Relaxed structures: amorphous Ca66Ti20Mg8W6

A learned potential made each cell by melting and quenching, and DFT then relaxed it at 0 K.

A cell of the glass, with its volume free (66 Ca, 8 Mg, 20 Ti and 6 W atoms), relaxed in r2SCAN:
100
Lattice="15.1409 0 0 0 15.1409 0 0 0 15.1409" pbc="T T T"
Ca 9.704 2.193 0.145
Mg 10.073 12.045 0.285
Ca 0.057 8.357 0.737
Ca 12.817 4.576 0.807
Ca 3.593 14.65 0.885
Ca 8.976 5.962 1.029
Ca 4.863 5.542 1.197
Ca 0.029 1.402 1.623
Ca 13.029 11.039 1.675
Mg 6.685 0.455 2.184
Ca 2.98 10.877 2.187
W 9.902 14.421 2.21
Ca 1.048 5.1 2.375
Ca 6.904 12.038 2.404
Mg 7.276 3.565 2.452
Ca 9.739 9.511 2.487
Ti 11.719 1.385 2.607
Ca 3.844 2.58 2.794
Ca 6.319 8.363 2.875
Ti 12.469 13.829 2.959
Ti 10.755 4 3.278
Ti 9.154 1.519 3.395
Ca 12.509 7.311 3.414
Ca 0.507 13.426 3.378
Ti 13.363 3.282 4.075
Ti 10.366 12.201 4.131
Ca 3.013 7.542 4.385
Ti 8.189 14.088 4.382
Ca 4.234 14.362 4.417
Mg 9.402 6.663 4.536
W 12.112 10.473 4.639
Ti 10.848 14.776 4.649
Mg 6.37 1.679 4.903
Ca 15.135 9.778 4.942
Ti 13.445 0.521 4.999
Ca 5.74 5.083 5.006
Ti 11.208 2.298 5.238
Ca 1.287 1.953 5.411
Mg 8.743 3.835 5.44
Ca 4.78 10.973 5.447
W 9.963 9.572 5.474
Ti 12.844 12.98 5.567
Ti 11.835 4.83 5.727
Ca 14.997 5.576 5.899
Ti 8.245 11.421 5.902
Ti 8.802 0.836 6.3
Ca 7.001 8.255 6.342
Ca 1.721 12.684 6.707
W 9.682 13.558 6.711
Ti 13.378 2.694 6.768
Ti 11.196 11.396 7.027
Ca 12.249 8.279 7.054
Ti 11.773 0.03 7.224
Ca 6.466 13.98 7.328
Ca 3.088 4.733 7.607
Mg 14.642 15.002 7.743
Ca 6.669 2.687 7.994
Mg 10.291 2.818 7.954
Ca 9.424 6.072 8.016
Ti 9.316 9.704 8.039
Ca 3.196 8.874 8.075
Ca 3.204 0.577 8.425
Ca 14.066 11.15 8.687
W 9.082 12.401 8.94
Ca 6.38 10.828 8.972
Ti 9.313 15.118 8.955
Ca 0.315 7.194 9.066
Ca 12.687 4.905 9.205
Ca 6.012 6.303 9.295
Ti 11.478 13.285 9.251
W 10.867 10.816 9.693
Ca 0.686 3.005 9.935
Ca 12.253 1.445 10.026
Ca 2.989 12.305 10.187
Ca 12.348 8.296 10.709
Ca 4.575 3.064 11.02
Ca 8.867 8.244 11.027
Ca 14.646 14.051 11.023
Ca 6.346 14.538 10.983
Ca 8.48 2.747 11.116
Ca 2.883 6.208 11.472
Ca 5.033 9.092 11.591
Ca 8.543 11.572 11.971
Ca 0.906 9.664 12.063
Ca 10.25 14.642 12.11
Ca 2.606 0.296 12.522
Ca 12.374 11.491 12.509
Ca 10.807 5.062 12.574
Ca 14.562 6.022 12.805
Ca 6.625 5.777 13.048
Ca 13.856 2.22 13.183
Ca 4.543 11.962 13.717
Ca 2.226 3.693 14.252
Ca 11.403 8.401 14.397
Ca 5.886 2.275 14.487
Ca 7.373 9.305 14.626
Ca 0.668 12.562 14.593
Ca 3.459 8.256 14.728
Ca 7.642 14.123 14.672
Ca 12.404 14.459 15.02

A cell of the glass, with its volume free (66 Ca, 8 Mg, 20 Ti and 6 W atoms), relaxed in r2SCAN:
100
Lattice="15.1214 0 0 0 15.1214 0 0 0 15.1214" pbc="T T T"
Ti 5.219 6.374 0.139
Ca 13.803 5.757 0.648
Ti 2.507 6.225 0.798
W 4.094 4.168 0.925
Ca 10.656 7.611 1.573
Ca 7.224 4.157 1.656
Ca 3.684 8.974 1.93
Ca 5.049 12.582 2.131
Ca 7.745 0.347 2.161
Ca 1.289 11.944 2.221
Ca 11.246 3.121 2.414
Ca 7.132 7.782 2.421
Ca 8.812 11.514 2.398
Ca 0.155 0.631 2.477
Ca 3.961 1.479 2.498
Ca 12.721 10.757 2.638
Ca 11.62 14.422 2.73
Ti 4.482 5.483 3.05
Ca 0.291 7.96 3.25
Ca 1.41 4.357 3.331
Ca 12.534 5.978 4.711
Ca 9.035 5.003 4.82
Ti 6.163 6.437 4.957
Mg 3.394 7.479 5.036
Ca 5.601 10.059 5.015
Ca 3.044 13.904 4.984
Ca 5.979 2.724 5.162
Ca 9.299 8.8 5.174
Ca 14.224 13.326 5.222
Ca 9.808 1.202 5.368
Ca 13.631 2.319 5.358
Ca 7.03 13.641 5.485
Ca 1.548 10.313 5.599
Ca 12.956 9.493 6.118
Ca 10.593 12.46 6.155
Ca 2.419 2.382 6.346
Ti 4.291 5.183 6.55
Ca 0.665 6.205 6.639
Ti 5.743 7.481 7.187
Ti 6.846 4.913 7.286
Ca 11.002 3.902 7.82
Ca 3.759 11.493 8.038
Ca 4.925 0.034 8.131
Ca 12.264 0.215 8.173
Ca 7.686 10.622 8.178
Ca 7.94 2.093 8.295
Ca 8.91 7.118 8.311
Mg 13.506 12.227 8.346
Ca 0.956 14.374 8.306
W 5.014 3.548 8.434
Ti 2.995 7.727 8.367
Ca 12.773 6.805 8.831
Ca 14.815 3.339 8.904
Ti 2.872 4.981 9.029
Ca 0.251 9.536 8.97
Ti 5.506 6.115 9.388
Ti 5.134 8.865 9.522
Ca 11.271 10.162 9.593
Mg 2.768 2.046 9.687
Ca 8.77 13.957 9.696
Ti 0.875 6.577 10.247
W 3.048 9.66 10.403
Ca 8.072 4.624 10.955
Ti 4.644 4.159 11.133
Mg 7.502 8.333 11.1
Ca 5.646 11.705 11.087
Ca 10.921 1.982 11.166
Ti 3.336 6.77 11.157
Ca 3.124 13.966 11.274
Ca 6.106 1.306 11.397
W 1.813 4.376 11.37
Ca 12.159 13.367 11.428
Ca 15.025 0.825 11.716
Ca 0.354 11.698 11.684
Mg 13.871 8.229 11.887
Ca 13.596 4.654 12.035
Ca 10.604 7.343 11.967
Ti 1.613 8.737 12.129
Ca 8.914 11.028 12.25
Ti 4.666 8.959 12.321
Ti 5.73 6.375 12.436
Mg 3.059 1.956 12.567
Ti 1.185 6.272 13.039
Ti 3.567 4.833 13.492
W 6.216 4.356 13.747
Mg 3.178 11.02 13.845
Ca 8.443 1.874 14.003
W 3.231 7.674 13.981
Ca 12.011 10.204 14.001
Ca 6.216 13.84 14.036
Mg 8.014 6.83 14.185
Ca 10.423 4.65 14.283
Ca 10.096 13.665 14.528
Ca 12.649 1.557 14.561
Ti 5.129 2.326 14.588
Ca 6.513 9.878 14.706
Ca 1.168 3.175 14.849
Ca 14.047 13.237 14.845
Ca 2.554 14.579 14.79
Ca 0.341 9.128 14.967

A cell of the glass, with its volume free (66 Ca, 8 Mg, 20 Ti and 6 W atoms), relaxed in r2SCAN:
100
Lattice="15.1446 0 0 0 15.1446 0 0 0 15.1446" pbc="T T T"
Ti 6.175 8.397 0.121
Ti 5.333 11.055 0.27
Ca 9.417 1.382 0.366
Ca 13.018 3.06 0.37
Ca 11.689 11.549 0.541
Ca 2.674 14.566 0.502
Ti 3.482 9.163 0.702
Ca 2.086 3.204 0.775
Ca 6.609 4.018 1.069
Ca 14.108 14.511 1.141
Ca 0.782 6.75 1.223
Ca 0.179 10.512 1.306
Ca 8.281 10.49 1.455
Ca 12.05 7.053 1.697
Ca 6.181 13.837 1.774
Ca 8.308 7.039 2.118
W 5.486 9.397 2.284
Ca 4.629 6.397 2.477
Ca 3.206 11.86 2.596
Ca 10.035 3.934 2.821
Ca 9.821 13.344 3.217
Ca 4.262 2.344 3.485
Ca 11.928 1.017 3.801
Ca 14.016 4.195 3.817
Ca 7.747 1.109 3.92
Ca 0.856 0.67 4.205
Ca 13.609 12.442 4.173
Ca 10.74 9.766 4.424
Ca 6.537 11.424 4.44
Ca 3.392 9.038 4.507
Ca 14.372 8.414 4.678
Ca 2.075 5.581 4.832
Ca 4.248 14.343 5.185
Ca 6.704 4.469 5.261
Ca 7.127 8.06 5.309
Ca 10.868 5.917 5.531
Ca 1.535 12.103 6.251
Mg 5.865 1.48 6.76
Ca 11.331 13.726 6.837
Ca 7.707 13.785 6.866
Ca 13.65 1.722 7.032
Ca 9.373 2.268 7.074
Ca 2.895 3.075 7.138
Ca 14.479 5.528 7.478
Mg 12.147 8.054 7.496
Ca 1.528 8.634 7.612
Mg 1.655 0.072 7.769
Ca 5.218 10.309 7.811
Ca 9.333 10.204 7.869
Ca 13.43 10.95 7.952
Ca 4.699 6.38 8.133
Ca 8.527 5.826 8.473
Ca 4.35 13.536 8.732
Ti 6.221 3.407 8.934
Ti 4.329 1.36 9.499
Ti 7.064 0.857 9.553
Ca 11.611 4.007 9.568
Mg 1.872 6.144 9.841
Ca 14.229 14.365 9.894
Ca 10.4 0.265 10
Ca 0.712 2.765 9.986
Ca 1.581 11.678 10.19
Ca 14.3 8.153 10.297
Mg 3.515 8.926 10.334
W 8.459 2.991 10.425
W 2.367 0.076 10.54
Ca 10.75 7.732 10.488
Ca 7.714 12.656 10.472
Ti 3.907 3.929 10.662
Ca 6.946 8.412 10.781
Ti 6.512 5.042 11.141
Ca 11.327 11.442 11.382
Mg 4.668 11.53 11.436
W 5.826 2.306 11.503
Ti 5.301 14.762 11.581
W 9.217 5.072 11.693
Ti 4.362 6.557 11.946
Ti 8.067 1.021 12.2
Ti 3.351 1.56 12.29
Ti 10.221 2.839 12.443
Ti 2.84 13.796 12.542
Ca 12.571 5.368 12.754
Ca 1.413 4.958 12.883
Ca 0.291 1.008 13.045
Ca 1.596 8.658 13.015
Ti 7.733 3.63 13.187
Mg 7.1 10.616 13.174
Ca 14.82 12.32 13.228
Ti 4.807 4.239 13.256
Ti 4.59 9.137 13.303
Ca 11.82 14.906 13.29
Ti 6.634 6.25 13.588
W 4.995 13.064 13.745
Ca 9.462 8.196 13.792
Ca 13.183 8.826 13.755
Ca 8.322 13.362 14.027
Ti 2.995 11.482 14.09
Ca 5.594 1.083 14.508
Ti 4.003 6.727 14.548
Mg 9.832 4.996 14.704

A cell of the glass, with its volume free (66 Ca, 8 Mg, 20 Ti and 6 W atoms), relaxed in r2SCAN:
100
Lattice="15.1692 0 0 0 15.1692 0 0 0 15.1692" pbc="T T T"
Ca 3.843 4.698 0.034
Ca 4.476 8.325 0.099
Ca 9.262 12.053 0.17
Ca 7.282 3.871 0.501
Ca 12.704 0.17 0.937
Mg 13.096 8.179 0.87
Ca 7.493 15.13 1.076
Ca 1.197 2.22 1.285
Ti 7.481 6.93 1.355
Ca 0.193 5.776 1.517
Ti 10.013 8.489 1.47
Ca 1.355 11.137 1.455
Ca 12.505 11.365 1.49
Ca 12.157 3.966 1.762
Ti 7.199 9.549 1.9
W 9.484 5.648 2.188
Mg 2.356 8.286 2.489
Ca 3.935 13.827 2.681
Ti 4.686 10.436 2.806
W 11.525 6.911 2.964
Ti 6.826 12.088 2.956
Ca 9.259 2.377 3.063
Ca 4.914 2.337 3.163
Ti 5.732 7.727 3.224
Ca 0.396 14.407 3.217
Ti 9.173 10.65 3.343
Ca 10.131 13.747 3.392
Ca 3.34 5.521 3.722
Ti 8.718 7.734 3.803
Ti 7.347 5.356 3.862
Ti 11.256 9.313 3.937
Ca 14.434 8.422 4.138
W 6.698 9.874 4.497
Ti 10.112 5.174 4.622
Ca 12.477 1.006 4.711
Ca 13.489 12.017 4.848
Mg 1.921 11.844 4.893
Ca 13.425 4.975 5.041
Ca 6.955 15.083 5.006
Ca 1.183 2.524 5.134
Mg 5.04 12.096 5.39
Ca 3.501 8.956 5.53
W 11.186 7.332 5.658
Ti 10.557 11.536 5.675
Ti 8.022 11.936 5.697
Ti 6.544 7.544 5.849
W 9.028 9.277 5.997
Ca 3.498 14.897 6.261
W 8.585 6.324 6.401
Ca 5.355 4.446 6.543
Mg 9.833 14.516 6.625
Ca 8.948 2.721 6.685
Ti 11.781 9.712 6.88
Ca 15.151 14.286 7.106
Ca 1.633 5.849 7.175
Ti 6.567 10.202 7.201
Ti 10.705 5.333 7.376
Ca 0.152 10.12 7.506
Ca 12.848 2.52 7.87
Ti 10.284 7.926 8.078
Ti 9.284 10.68 8.067
Ca 13.323 6.936 8.274
Ti 7.767 8.231 8.346
Ca 3.42 11.667 8.425
Ca 11.945 12.986 8.545
Ca 7.126 13.276 8.571
Ca 1.787 1.75 8.843
Ca 4.617 7.733 8.788
Ca 5.789 1.514 8.86
Ca 7.751 5.045 9.344
Ca 9.714 0.783 9.972
Ca 15.02 4.482 10.347
Ca 12.626 9.875 10.272
Ca 3.681 4.577 10.414
Ca 0.285 12.678 10.527
Ca 1.286 8.129 10.712
Ca 11.196 4.28 10.806
Ca 6.191 10.324 10.794
Ca 13.748 0.818 11.023
Ca 9.697 7.741 11.134
Ca 3.817 14.33 11.161
Ca 9.557 11.461 11.312
Ca 6.531 2.635 12.257
Ca 6.115 6.461 12.454
Ca 7.391 14.169 12.495
Ca 1.989 2.26 12.573
Ca 2.854 10.791 12.71
Ca 13.42 7.02 12.782
Ca 11.996 13.429 12.941
Mg 1.406 5.615 13.174
Ca 14.353 10.609 13.498
Ca 13.776 3.309 13.737
Mg 11.224 9.551 13.756
Ca 10.116 1.819 13.893
Ca 7.889 9.165 13.941
Ca 0.812 14.13 14.199
Ca 10.197 5.949 14.375
Ca 4.401 0.717 14.739
Mg 1.108 8.256 14.696
Ca 5.415 12.027 15.001

A cell of the glass, with its volume free (66 Ca, 8 Mg, 20 Ti and 6 W atoms), relaxed in r2SCAN:
100
Lattice="15.1542 0 0 0 15.1542 0 0 0 15.1542" pbc="T T T"
Ti 8.354 0.479 0.037
Mg 0.41 3.576 0.436
Ti 11.562 3.708 0.394
Ca 7.869 9.192 0.592
Ca 4.77 0.4 0.665
Ti 11.245 0.549 0.946
Ti 6.977 2.764 1.057
Ca 13.354 12.975 1.128
Ca 3.913 4.439 1.176
Ca 0.184 9.55 1.205
Mg 14.111 0.992 1.268
Mg 13.492 6.441 1.372
Ti 9.573 2.497 1.698
Ca 3.947 8.712 2.006
Ca 5.918 12.104 2.032
Ca 9.788 12.666 2.13
Ca 6.993 5.926 2.295
Ca 11.62 9.183 2.376
Ca 1.931 12.699 2.673
Ca 1.829 1.859 2.953
Ca 7.638 0.295 3.115
Ca 13.312 3.494 3.057
Ca 10.373 5.606 3.077
Ca 1.193 5.878 3.22
Ca 11.056 0.789 4.135
Mg 8.19 3.296 4.161
Ca 8.11 9.061 4.316
Ca 14.557 14.936 4.541
Ca 4.923 3.382 4.582
Ca 13.333 11.613 4.641
Ca 4.513 14.689 4.616
Ca 1.145 9.251 5.077
Ca 4.756 10.932 5.349
Ca 4.498 7.185 5.403
Ca 13.079 7.005 5.54
Ca 8.061 12.798 5.748
Ca 7.577 5.668 6.4
Ca 14.072 2.88 6.461
Ca 1.831 12.808 6.544
Ca 2.302 1.511 6.743
Ca 10.546 3.412 6.806
Ca 7.474 1.284 6.943
Ca 10.771 10.305 6.883
Ca 1.605 5.45 7.016
Ca 11.316 14.444 7.394
Ca 7.204 9.626 7.986
Ca 3.043 9.232 8.364
Ca 14.294 11.219 8.426
Ca 5.02 14.093 8.394
Ca 14.65 14.993 8.546
Ca 4.901 3.379 8.599
Mg 13 4.985 8.611
Ca 10.133 6.877 8.587
Ca 14.591 7.658 9.161
W 12.449 2.063 9.311
Ti 8.098 3.745 9.407
Mg 0.275 3.447 9.476
Ti 9.561 1.316 9.578
Ca 8.382 13.068 9.8
W 10.722 3.735 9.938
Ca 6.022 6.684 9.992
Ca 2.453 1.302 10.428
W 7.072 1.427 10.464
Ca 11.64 9.793 10.522
Ca 1.984 12.843 10.481
Ca 2.627 5.662 10.73
Ca 5.19 11.044 10.882
Ca 11.794 13.55 10.915
Ti 13.247 3.657 11.234
Mg 12.004 6.386 11.245
W 6.466 3.623 11.35
Ti 14.137 1.027 11.504
Mg 8.89 5.67 11.547
Ti 11.422 1.347 11.595
W 14.817 5.725 11.626
Ca 1.559 9.214 11.749
Ti 9.068 2.873 11.872
Ca 8.369 9.038 11.868
Ti 8.759 0.173 12.213
Ca 5.205 14.75 12.196
Ti 0.469 3.508 12.526
Ca 14.448 12.12 12.817
Ti 11.133 4.165 12.98
Ca 3.855 3.1 13.102
Ca 13.625 8.289 13.326
Ti 7.002 2.142 13.452
Ca 4.805 8.632 13.541
Ti 12.661 15.036 13.72
Ti 13.248 2.392 13.766
Ti 13.693 5.065 13.798
Ca 6.465 5.573 13.778
Ca 7.484 12.462 13.766
Ca 1.131 0.27 14.032
W 10.373 1.768 14.049
Ca 11.053 10.922 14.091
Ti 10.379 14.121 14.097
Ca 1.559 6.414 14.256
Ca 3.123 11.879 14.264
Ca 10.481 6.9 14.559
Ti 8.918 3.962 14.774

A cell of the glass, with its volume free (66 Ca, 8 Mg, 20 Ti and 6 W atoms), relaxed in r2SCAN:
100
Lattice="15.1494 0 0 0 15.1494 0 0 0 15.1494" pbc="T T T"
Ti 1.563 6.949 0.4
Ca 8.536 6.498 0.506
Ca 9.206 10.536 0.478
Ti 0.929 11.843 0.684
Ca 5.08 14.904 0.856
Mg 2.11 4.03 1.199
Ca 5.877 9.68 1.281
Ti 14.81 9.323 1.365
Ca 9.328 14.213 1.39
Ca 14.177 2.762 1.483
Ca 8.15 2.94 1.582
Ca 5.126 6.014 1.732
Ca 11.816 8.436 1.666
Mg 14.389 6.204 1.94
Ca 1.724 15.131 1.955
Ca 12.774 11.931 2.309
Ca 2.555 9.306 2.537
Ca 4.07 12.448 3.207
Ca 11.036 5.46 3.516
Ca 4.086 2.559 3.59
Ca 8.3 7.981 3.673
Mg 0.705 12.063 3.74
Ca 10.934 1.75 3.771
Ca 7.705 11.693 3.815
Ca 2.218 5.948 3.97
Ca 6.923 0.265 4.138
Ca 14.519 8.704 4.526
Ca 14.193 15.103 4.512
Ca 14.138 4.209 5.062
Ca 10.714 13.449 5.073
Ca 7.302 4.184 5.155
Ca 5.217 8.797 5.442
Ca 11.02 9.805 5.425
Ca 2.679 14.745 5.66
Mg 13.684 11.937 5.899
Mg 5.67 13.153 6.323
Ca 2.332 10.817 6.625
Ca 1.888 3.163 6.879
Ca 10.853 3.785 7.001
Ca 8.91 0.497 7.191
Ca 8.655 7.096 7.249
Ca 1.299 7.001 7.299
Ca 12.669 7.003 7.474
Ca 8.003 11.173 7.533
Ca 5.255 1.598 7.633
Ca 13.32 1.329 7.956
Ca 4.802 5.841 8.154
Ca 0.363 13.525 8.312
Ca 14.306 9.968 8.612
Ca 11.443 12.988 8.82
Mg 14.278 4.517 8.915
Ca 3.995 13.441 9.117
Ca 7.97 3.564 9.184
Ca 10.603 9.409 9.479
Ca 4.931 9.831 9.669
Ca 1.889 1.289 9.969
W 14.964 7.273 10.012
Ti 2.186 8.168 10.184
Ca 7.388 14.075 10.194
Ti 1.746 11.318 10.441
Ca 11.256 5.361 10.521
Ca 10.58 1.296 10.673
Ca 1.865 4.916 10.708
Ca 7.543 6.975 10.778
Ti 12.973 8.059 11.162
Ca 5.089 3.564 11.395
W 2.056 13.73 11.445
Mg 13.014 11.081 11.513
Ca 14.117 14.198 11.467
Ca 7.885 10.64 11.658
Ti 4.406 7.345 11.892
Ti 0.108 9.218 11.931
Ca 13.829 2.734 11.985
Ti 14.291 5.997 12.088
W 2.838 9.661 12.17
Ti 3.917 12.221 12.223
Mg 4.486 0.061 12.264
W 1.668 7.198 12.819
Ca 10.655 13.073 12.949
Ca 8.561 4.309 12.978
Ti 0.964 11.846 12.969
Ca 10.756 8.455 13.169
Ca 7.732 0.81 13.313
W 5.104 9.978 13.261
W 5.731 5.898 13.649
Ti 6.701 8.109 13.612
Ca 1.792 1.813 13.67
Ti 3.272 5.42 13.833
Ti 0.469 5.028 14.033
Ti 2.425 13.816 13.988
Ca 6.556 12.592 14.147
Ti 14.261 7.83 14.194
Ti 13.931 10.606 14.353
Ca 11.198 1.625 14.547
Ti 3.942 7.972 14.475
Ti 1.296 9.505 14.523
Ca 12.137 5.255 14.587
Ti 3.455 11.445 14.796
Ca 5.087 3.008 14.874
Ca 14.07 14.204 14.917
